Relaxed structures: Fm-3m PbS(100) on Pna21 BiInO3(110)

4 cells of PbS(100) on 1 of BiInO3(110), with [01-1] along [1-10]; the film is strained by −1.0% and −2.5% in the plane and +0.7% along its normal. The learned potential PET-MAD placed the film on the substrate, for up to three pairs of terminations. DFT then relaxed up to 6 Å on each side of the interface, with the rest of the substrate held and the rest of the film rigid, and the same atoms of each slab alone.

The interface (20 Bi, 20 In, 60 O, 32 Pb and 32 S atoms), relaxed in r2SCAN+rVV10:
164
Lattice="8.1991 0 0 0 8.3225 0 0 0 57.6" pbc="T T F"
O 3.09 5.416 6.849
Bi 1.261 4.362 6.864
O 2.349 2.658 7.036
Bi 4.95 4.159 7.166
O 7.081 3.834 8.067
O 5.376 6.034 8.068
O 5.213 1.299 8.608
In 3.099 1.834 8.776
In 3.251 6.17 8.821
In 7.194 1.912 8.92
O 1.119 5.329 8.852
O 2.621 8.103 8.866
In 7.242 5.916 8.983
O 3.977 3.887 9.062
O 7.491 7.995 9.428
O 0.988 1.921 9.602
Bi 5.25 0.14 10.585
Bi 1.196 8.311 10.587
O 6.73 5.253 10.918
O 3.694 6.002 10.907
O 3.462 1.424 10.963
O 6.447 1.985 10.953
Bi 4.791 4.104 11.176
Bi 0.742 4.079 11.307
O 0.891 6.053 12.233
O 2.623 3.877 12.424
O 0.854 1.204 12.571
O 6.38 8.034 12.7
In 2.922 1.855 12.977
In 7.024 1.855 12.98
In 2.926 6.017 12.979
In 7.023 6.017 12.976
O 7.666 3.872 13.256
O 4.994 5.366 13.385
O 3.162 8.034 13.637
O 4.948 1.941 13.698
Bi 1.009 8.309 14.789
Bi 5.099 8.309 14.779
O 2.078 1.941 15.006
O 2.394 5.366 14.979
O 7.619 6.102 15.042
O 7.304 1.204 15.069
Bi 0.489 4.148 15.259
Bi 4.598 4.148 15.269
O 4.749 6.102 16.349
O 6.535 3.872 16.411
O 4.703 1.204 16.663
O 2.031 8.034 16.792
In 2.675 1.855 17.072
In 6.772 1.855 17.069
In 2.673 6.017 17.068
In 6.776 6.017 17.071
O 3.317 3.872 17.348
O 0.645 5.366 17.477
O 7.012 8.034 17.729
O 0.599 1.941 17.79
Bi 0.75 8.309 18.87
Bi 4.859 8.309 18.881
O 5.928 1.941 19.098
O 6.244 5.366 19.071
O 3.27 6.102 19.134
O 2.954 1.204 19.161
Bi 0.249 4.148 19.361
Bi 4.339 4.148 19.351
O 0.4 6.102 20.441
O 2.186 3.872 20.503
O 0.354 1.204 20.755
O 5.881 8.034 20.884
In 2.422 1.855 21.161
In 6.525 1.855 21.164
In 2.426 6.017 21.163
In 6.523 6.017 21.16
O 7.167 3.872 21.44
O 4.495 5.366 21.569
O 2.65 8.044 21.827
O 4.442 1.912 21.878
Bi 4.587 0.024 22.97
Bi 0.569 8.307 22.963
O 1.836 5.431 23.148
O 6.803 1.189 23.199
O 1.563 1.939 23.185
O 7.136 6.069 23.19
Bi 0.039 4.142 23.37
Bi 4.093 4.131 23.594
O 6.055 3.88 24.737
O 4.27 6.066 24.658
O 4.235 1.323 24.88
O 1.599 8.052 24.987
In 6.311 1.806 25.162
In 6.325 6.021 25.158
In 2.114 1.931 25.322
O 2.666 3.899 25.314
In 2.139 5.907 25.356
O 0.062 5.896 25.931
O 6.441 8.024 25.893
O 0.022 1.808 25.973
Bi 0.246 8.051 26.805
Bi 4.03 8.19 27.18
O 2.496 1.286 27.325
O 2.62 6.634 27.299
Pb 2.215 2.036 29.611
Pb 2.244 6.074 29.66
Pb 6.401 2.065 29.787
S 0.143 4.093 29.842
S 4.333 4.122 29.827
Pb 6.379 6.089 29.793
S 0.213 8.299 29.942
S 4.251 8.257 29.886
S 6.35 2.022 32.543
S 6.359 6.184 32.54
S 2.271 2.012 32.736
Pb 0.244 4.094 32.696
Pb 4.28 4.095 32.658
S 2.268 6.192 32.733
Pb 0.241 8.265 32.71
Pb 4.264 8.262 32.78
Pb 2.286 2.029 35.736
Pb 6.386 2.029 35.736
S 0.236 4.109 35.736
S 4.336 4.109 35.736
Pb 2.286 6.19 35.736
Pb 6.386 6.19 35.736
S 0.236 8.271 35.736
S 4.336 8.271 35.736
S 2.286 2.029 38.73
S 6.386 2.029 38.73
Pb 0.236 4.109 38.73
Pb 4.336 4.109 38.73
S 2.286 6.19 38.73
S 6.386 6.19 38.73
Pb 0.236 8.271 38.73
Pb 4.336 8.271 38.73
Pb 2.286 2.029 41.723
Pb 6.386 2.029 41.723
S 0.236 4.109 41.723
S 4.336 4.109 41.723
Pb 2.286 6.19 41.723
Pb 6.386 6.19 41.723
S 0.236 8.271 41.723
S 4.336 8.271 41.723
S 2.286 2.029 44.717
S 6.386 2.029 44.717
Pb 0.236 4.109 44.717
Pb 4.336 4.109 44.717
S 2.286 6.19 44.717
S 6.386 6.19 44.717
Pb 0.236 8.271 44.717
Pb 4.336 8.271 44.717
Pb 2.288 2.029 47.824
Pb 6.388 2.029 47.824
Pb 2.288 6.191 47.824
Pb 6.388 6.191 47.824
S 0.24 4.109 47.883
S 4.339 4.109 47.883
S 0.24 8.271 47.883
S 4.339 8.271 47.883
S 2.291 2.03 50.614
S 6.391 2.03 50.614
S 2.291 6.191 50.614
S 6.391 6.191 50.614
Pb 0.241 4.104 50.685
Pb 4.34 4.104 50.685
Pb 0.241 8.266 50.685
Pb 4.34 8.266 50.685

The strained slab of Fm-3m PbS(100) alone (32 Pb and 32 S atoms), relaxed in r2SCAN+rVV10:
64
Lattice="8.1991 0 0 0 8.3225 0 0 0 34.56" pbc="T T F"
Pb 2.326 2.031 6.821
Pb 6.426 2.031 6.821
Pb 2.326 6.192 6.821
Pb 6.426 6.192 6.821
S 0.277 4.119 6.894
S 4.377 4.119 6.894
S 0.277 8.28 6.894
S 4.377 8.28 6.894
S 2.322 2.039 9.623
S 6.422 2.039 9.623
S 2.322 6.201 9.622
S 6.422 6.201 9.623
Pb 0.271 4.121 9.681
Pb 4.37 4.121 9.681
Pb 0.271 8.282 9.681
Pb 4.37 8.282 9.681
Pb 2.32 2.039 12.791
Pb 6.419 2.039 12.791
S 0.27 4.119 12.791
S 4.369 4.119 12.791
Pb 2.32 6.2 12.791
Pb 6.419 6.2 12.791
S 0.27 8.28 12.791
S 4.369 8.28 12.791
S 2.32 2.039 15.784
S 6.419 2.039 15.784
Pb 0.27 4.119 15.784
Pb 4.369 4.119 15.784
S 2.32 6.2 15.784
S 6.419 6.2 15.784
Pb 0.27 8.28 15.784
Pb 4.369 8.28 15.784
Pb 2.32 2.039 18.777
Pb 6.419 2.039 18.777
S 0.27 4.119 18.777
S 4.369 4.119 18.777
Pb 2.32 6.2 18.777
Pb 6.419 6.2 18.777
S 0.27 8.28 18.777
S 4.369 8.28 18.777
S 2.32 2.039 21.771
S 6.419 2.039 21.771
Pb 0.27 4.119 21.771
Pb 4.369 4.119 21.771
S 2.32 6.2 21.771
S 6.419 6.2 21.771
Pb 0.27 8.28 21.771
Pb 4.369 8.28 21.771
Pb 2.321 2.039 24.878
Pb 6.421 2.039 24.878
S 0.273 4.119 24.937
S 4.373 4.119 24.937
Pb 2.321 6.2 24.878
Pb 6.421 6.2 24.878
S 0.273 8.28 24.937
S 4.373 8.28 24.937
S 2.325 2.04 27.668
S 6.424 2.04 27.668
Pb 0.274 4.114 27.739
Pb 4.374 4.114 27.739
S 2.325 6.201 27.668
S 6.424 6.201 27.668
Pb 0.274 8.275 27.739
Pb 4.374 8.275 27.739

The interface (20 Bi, 20 In, 60 O, 32 Pb and 32 S atoms), relaxed in r2SCAN+rVV10:
164
Lattice="8.1991 0 0 0 8.3225 0 0 0 57.6" pbc="T T F"
O 2.916 5.25 6.941
O 7.998 5.926 6.872
Bi 0.975 4.319 7.168
Bi 4.972 4.267 7.184
O 6.957 3.767 8.259
O 5.208 6.026 8.253
O 5.197 1.103 8.629
O 2.432 8.136 8.72
In 7.249 6.088 8.825
In 3.117 6.223 8.799
In 3.215 1.72 8.973
In 7.141 1.853 8.997
O 3.892 3.711 8.975
O 1.152 5.233 9.187
O 1.049 1.975 9.55
O 7.469 8.073 9.545
Bi 1.214 0.002 10.651
Bi 5.324 8.304 10.69
O 6.738 5.413 10.871
O 3.674 6.054 10.885
O 3.415 1.198 11.042
O 6.377 1.946 11
Bi 4.835 4.208 11.115
Bi 0.738 4.132 11.213
O 2.688 3.87 12.319
O 0.906 6.073 12.255
O 0.854 1.204 12.589
O 6.38 8.034 12.718
In 2.922 1.855 12.995
In 7.024 1.855 12.998
In 2.926 6.017 12.997
In 7.023 6.017 12.994
O 7.666 3.872 13.274
O 4.994 5.366 13.403
O 4.948 1.941 13.717
O 3.162 8.034 13.655
Bi 1.009 8.309 14.807
Bi 5.099 8.309 14.797
O 2.078 1.941 15.024
O 2.394 5.366 14.997
O 7.304 1.204 15.087
O 7.619 6.102 15.06
Bi 0.489 4.148 15.277
Bi 4.598 4.148 15.288
O 6.535 3.872 16.429
O 4.749 6.102 16.368
O 4.703 1.204 16.681
O 2.031 8.034 16.81
In 2.675 1.855 17.09
In 6.772 1.855 17.087
In 2.673 6.017 17.086
In 6.776 6.017 17.089
O 3.317 3.872 17.366
O 0.645 5.366 17.495
O 7.012 8.034 17.747
O 0.599 1.941 17.809
Bi 0.75 8.309 18.889
Bi 4.859 8.309 18.899
O 5.928 1.941 19.116
O 6.244 5.366 19.089
O 2.954 1.204 19.179
O 3.27 6.102 19.152
Bi 0.249 4.148 19.38
Bi 4.339 4.148 19.369
O 2.186 3.872 20.521
O 0.4 6.102 20.46
O 0.354 1.204 20.773
O 5.881 8.034 20.902
In 2.422 1.855 21.179
In 6.525 1.855 21.182
In 2.426 6.017 21.181
In 6.523 6.017 21.178
O 7.167 3.872 21.458
O 4.495 5.366 21.587
O 4.437 1.919 21.89
O 2.625 8.042 21.887
Bi 4.596 0.045 23.025
Bi 0.525 0.053 23.013
O 1.847 5.338 23.105
O 1.572 1.967 23.203
O 7.159 6.067 23.204
O 6.775 1.277 23.281
Bi 8.193 4.085 23.38
Bi 4.124 4.135 23.583
O 4.261 6.081 24.648
O 6.092 3.929 24.719
O 4.206 1.259 24.898
O 1.662 8.008 25.024
In 2.114 5.924 25.157
In 6.36 6.011 25.181
In 2.157 1.962 25.328
In 6.275 1.902 25.356
O 2.719 3.945 25.365
O 0.092 1.746 25.889
O 0.153 5.882 25.936
O 6.46 7.955 25.917
Bi 0.252 8.103 26.827
Bi 4.275 0.196 27.208
O 2.448 1.261 27.305
O 5.507 1.854 27.333
Pb 2.096 2.422 29.419
Pb 6.156 2.522 29.532
S 0.02 0.538 29.849
S 0.061 4.675 29.806
S 4.143 4.67 29.781
Pb 2.079 6.558 29.78
Pb 6.233 6.559 29.822
S 4.162 0.506 29.934
S 2.085 6.707 32.505
S 6.201 6.689 32.549
Pb 0.046 0.494 32.647
S 2.109 2.515 32.632
Pb 0.054 4.542 32.646
Pb 4.135 4.554 32.618
S 6.177 2.53 32.697
Pb 4.144 0.479 32.763
S 0.044 0.452 35.688
S 4.143 0.452 35.688
Pb 2.094 2.533 35.688
Pb 6.193 2.533 35.688
S 0.044 4.613 35.688
S 4.143 4.613 35.688
Pb 2.094 6.694 35.688
Pb 6.193 6.694 35.688
Pb 0.044 0.452 38.681
Pb 4.143 0.452 38.681
S 2.094 2.533 38.681
S 6.193 2.533 38.681
Pb 0.044 4.613 38.681
Pb 4.143 4.613 38.681
S 2.094 6.694 38.681
S 6.193 6.694 38.681
S 0.044 0.452 41.675
S 4.143 0.452 41.675
Pb 2.094 2.533 41.675
Pb 6.193 2.533 41.675
S 0.044 4.613 41.675
S 4.143 4.613 41.675
Pb 2.094 6.694 41.675
Pb 6.193 6.694 41.675
Pb 0.044 0.452 44.668
Pb 4.143 0.452 44.668
S 2.094 2.533 44.668
S 6.193 2.533 44.668
Pb 0.044 4.613 44.668
Pb 4.143 4.613 44.668
S 2.094 6.694 44.668
S 6.193 6.694 44.668
S 0.047 0.452 47.835
S 4.147 0.452 47.835
Pb 2.096 2.533 47.776
Pb 6.195 2.533 47.776
S 0.047 4.613 47.835
S 4.147 4.613 47.835
Pb 2.096 6.695 47.776
Pb 6.195 6.695 47.776
Pb 0.049 0.447 50.637
Pb 4.148 0.447 50.637
S 2.099 2.534 50.565
S 6.198 2.534 50.565
Pb 0.049 4.608 50.637
Pb 4.148 4.608 50.637
S 2.099 6.695 50.565
S 6.198 6.695 50.565

The interface (20 Bi, 20 In, 60 O, 32 Pb and 32 S atoms), relaxed in r2SCAN+rVV10:
164
Lattice="8.1991 0 0 0 8.3225 0 0 0 57.6" pbc="T T F"
Bi 1.804 0.416 6.581
O 8.114 0.907 7.083
O 2.711 2.173 7.054
Bi 5.139 3.819 7.527
O 5.202 5.979 8.291
O 7.079 3.942 8.364
O 5.282 1.857 8.542
O 2.564 8.061 8.553
In 7.414 1.817 8.799
In 3.12 1.898 9.069
In 7.22 5.972 9.061
In 3.18 6.12 9.102
O 3.714 3.993 9.23
O 1.121 5.635 9.515
O 7.459 8 9.726
O 1.075 1.941 9.839
Bi 5.439 0.095 10.834
Bi 1.204 8.309 10.832
O 3.477 1.27 11.101
O 6.498 1.951 11.069
O 6.731 5.35 11.062
O 3.807 6.123 11.126
Bi 0.74 4.209 11.253
Bi 4.824 4.16 11.33
O 2.684 3.883 12.442
O 0.893 6.141 12.424
O 0.854 1.204 12.701
O 6.38 8.034 12.83
In 2.922 1.855 13.107
In 7.024 1.855 13.11
In 2.926 6.017 13.109
In 7.023 6.017 13.106
O 7.666 3.872 13.386
O 4.994 5.366 13.515
O 4.948 1.941 13.829
O 3.162 8.034 13.767
Bi 1.009 8.309 14.919
Bi 5.099 8.309 14.909
O 2.078 1.941 15.136
O 2.394 5.366 15.109
O 7.304 1.204 15.199
O 7.619 6.102 15.173
Bi 0.489 4.148 15.389
Bi 4.598 4.148 15.4
O 6.535 3.872 16.541
O 4.749 6.102 16.48
O 4.703 1.204 16.793
O 2.031 8.034 16.922
In 2.675 1.855 17.202
In 6.772 1.855 17.199
In 2.673 6.017 17.198
In 6.776 6.017 17.201
O 3.317 3.872 17.478
O 0.645 5.366 17.607
O 0.599 1.941 17.921
O 7.012 8.034 17.859
Bi 0.75 8.309 19.001
Bi 4.859 8.309 19.011
O 5.928 1.941 19.228
O 6.244 5.366 19.201
O 2.954 1.204 19.291
O 3.27 6.102 19.264
Bi 0.249 4.148 19.491
Bi 4.339 4.148 19.481
O 2.186 3.872 20.633
O 0.4 6.102 20.572
O 0.354 1.204 20.885
O 5.881 8.034 21.014
In 2.422 1.855 21.291
In 6.525 1.855 21.294
In 2.426 6.017 21.293
In 6.523 6.017 21.29
O 7.167 3.872 21.57
O 4.495 5.366 21.699
O 4.452 1.921 21.968
O 2.64 8.043 21.955
Bi 4.602 0.038 23.124
Bi 0.542 8.294 23.055
O 6.808 1.168 23.344
O 1.517 1.938 23.254
O 1.834 5.446 23.288
O 7.013 6.086 23.359
Bi 4.159 4.137 23.626
Bi 8.143 4.257 23.562
O 4.255 6.056 24.676
O 6.068 3.847 24.835
O 4.254 1.46 24.868
In 2.187 1.891 25.25
O 1.702 8.114 25.154
In 6.34 1.797 25.33
In 2.202 6.004 25.411
O 2.745 3.87 25.545
In 6.2 6.023 25.548
O 0.098 6.026 25.877
O 0.176 1.798 26.101
O 6.472 8.129 26.116
Bi 0.228 8.041 26.893
O 5.601 5.396 27.462
O 2.673 5.934 27.487
Bi 3.867 4.248 27.626
Pb 6.012 6.506 29.571
Pb 1.978 6.626 29.854
S 3.915 0.448 30.021
S 8.039 0.529 30.088
Pb 1.853 2.407 30.1
Pb 6.076 2.442 30.052
S 8.02 4.618 30.081
S 3.977 4.731 30.29
Pb 3.962 0.375 32.842
S 1.897 2.521 32.83
S 5.988 2.519 32.795
Pb 8.033 4.643 32.867
S 1.897 6.678 32.895
S 5.99 6.677 32.93
Pb 8.033 0.366 32.962
Pb 3.958 4.623 33.092
S 3.947 0.434 35.973
S 8.047 0.434 35.973
Pb 1.897 2.514 35.973
Pb 5.997 2.514 35.973
S 3.947 4.595 35.973
S 8.047 4.595 35.973
Pb 1.897 6.676 35.973
Pb 5.997 6.676 35.973
Pb 3.947 0.434 38.966
Pb 8.047 0.434 38.966
S 1.897 2.514 38.966
S 5.997 2.514 38.966
Pb 3.947 4.595 38.966
Pb 8.047 4.595 38.966
S 1.897 6.676 38.966
S 5.997 6.676 38.966
S 3.947 0.434 41.96
S 8.047 0.434 41.96
Pb 1.897 2.514 41.96
Pb 5.997 2.514 41.96
S 3.947 4.595 41.96
S 8.047 4.595 41.96
Pb 1.897 6.676 41.96
Pb 5.997 6.676 41.96
Pb 3.947 0.434 44.953
Pb 8.047 0.434 44.953
S 1.897 2.514 44.953
S 5.997 2.514 44.953
Pb 3.947 4.595 44.953
Pb 8.047 4.595 44.953
S 1.897 6.676 44.953
S 5.997 6.676 44.953
S 3.951 0.433 48.119
S 8.05 0.433 48.119
Pb 1.899 2.515 48.061
Pb 5.999 2.515 48.061
S 3.951 4.595 48.119
S 8.05 4.595 48.119
Pb 1.899 6.676 48.061
Pb 5.999 6.676 48.061
Pb 3.952 0.429 50.922
Pb 8.051 0.429 50.922
S 1.903 2.515 50.85
S 6.002 2.515 50.85
Pb 3.952 4.59 50.922
Pb 8.051 4.59 50.922
S 1.903 6.676 50.85
S 6.002 6.676 50.85
